Relaxed structures: In0.0625Al0.9375N/AlN on AlN(10−10)

Each layer is strained to the substrate's lattice, and an alloy is one quasirandom cell.

A superlattice of the two layers (Al62In2N64), relaxed in r2SCAN:
128
Lattice="9.94 0 0 0 6.204 0 0 0 21.6503" pbc="T T T"
N 0.564 1.688 0.805
N 0.564 4.516 0.805
Al 3.766 1.57 0.911
N 5.649 1.565 0.911
Al 8.637 1.573 0.903
Al 3.766 4.634 0.911
N 5.649 4.639 0.911
Al 8.637 4.631 0.903
In 1.235 0 1.803
N 3.348 0 1.836
Al 6.192 0 1.83
N 8.106 0 1.828
Al 1.217 3.102 1.802
N 3.127 3.102 1.828
Al 6.203 3.102 1.844
N 8.078 3.102 1.852
N 0.653 3.102 3.624
Al 3.7 3.102 3.639
N 5.594 3.102 3.637
Al 8.683 3.102 3.639
Al 3.764 0 3.662
N 5.648 0 3.65
Al 8.64 0 3.658
N 0.571 0 3.769
Al 6.203 1.56 4.546
N 8.079 1.565 4.548
Al 6.203 4.644 4.546
N 8.079 4.639 4.548
Al 1.219 1.545 4.556
N 3.129 1.547 4.557
Al 1.219 4.659 4.556
N 3.129 4.657 4.557
N 0.57 1.439 6.291
Al 3.763 1.535 6.348
N 5.647 1.541 6.349
Al 3.763 4.669 6.348
N 5.647 4.663 6.349
N 0.57 4.765 6.291
Al 8.64 1.536 6.352
Al 8.64 4.668 6.352
Al 1.216 0 7.258
N 3.126 0 7.261
Al 6.203 0 7.277
N 8.078 0 7.29
In 1.235 3.102 7.33
N 3.346 3.102 7.279
Al 6.192 3.102 7.274
N 8.107 3.102 7.287
N 0.647 0 9.078
Al 3.701 0 9.069
N 5.595 0 9.069
Al 8.679 0 9.079
Al 3.769 3.102 9.103
N 5.653 3.102 9.095
Al 8.631 3.102 9.12
N 0.559 3.102 9.302
Al 1.22 1.533 10.038
Al 6.196 1.537 9.99
N 8.08 1.532 9.999
N 3.123 1.554 9.981
Al 1.22 4.671 10.038
N 3.123 4.65 9.981
Al 6.196 4.667 9.99
N 8.08 4.672 9.999
N 0.634 1.535 11.82
Al 3.707 1.55 11.783
N 5.602 1.549 11.782
Al 8.676 1.545 11.791
N 0.634 4.669 11.82
Al 3.707 4.654 11.783
N 5.602 4.655 11.782
Al 8.676 4.659 11.791
Al 1.226 0 12.714
N 3.122 0 12.686
Al 6.189 0 12.685
N 8.084 0 12.692
Al 1.219 3.102 12.692
N 3.118 3.102 12.681
Al 6.191 3.102 12.679
N 8.09 3.102 12.681
N 0.633 0 14.493
Al 3.71 0 14.479
N 5.604 0 14.478
Al 8.675 0 14.482
N 0.634 3.102 14.482
Al 3.707 3.102 14.475
N 5.604 3.102 14.474
Al 8.676 3.102 14.477
Al 1.223 1.551 15.376
N 3.121 1.551 15.376
Al 6.191 1.551 15.375
N 8.087 1.552 15.375
Al 1.223 4.653 15.376
N 3.121 4.653 15.376
Al 6.191 4.653 15.375
N 8.087 4.652 15.375
N 0.634 1.548 17.16
Al 3.709 1.55 17.17
N 5.604 1.55 17.169
Al 8.676 1.551 17.167
N 0.634 4.656 17.16
Al 3.709 4.654 17.17
N 5.604 4.654 17.169
Al 8.676 4.653 17.167
Al 1.225 3.102 18.038
Al 1.221 0 18.061
N 3.12 0 18.073
Al 6.192 0 18.071
N 8.09 0 18.068
N 3.122 3.102 18.066
Al 6.19 3.102 18.066
N 8.084 3.102 18.061
N 0.634 3.102 19.805
N 0.639 0 19.856
Al 3.705 0 19.871
N 5.6 0 19.866
Al 8.678 0 19.863
Al 3.706 3.102 19.863
N 5.599 3.102 19.859
Al 8.679 3.102 19.85
Al 1.219 1.575 20.723
N 8.081 1.554 20.75
Al 1.219 4.629 20.723
N 8.081 4.65 20.75
N 3.124 1.553 20.778
Al 6.196 1.555 20.756
Al 6.196 4.65 20.756
N 3.124 4.651 20.778
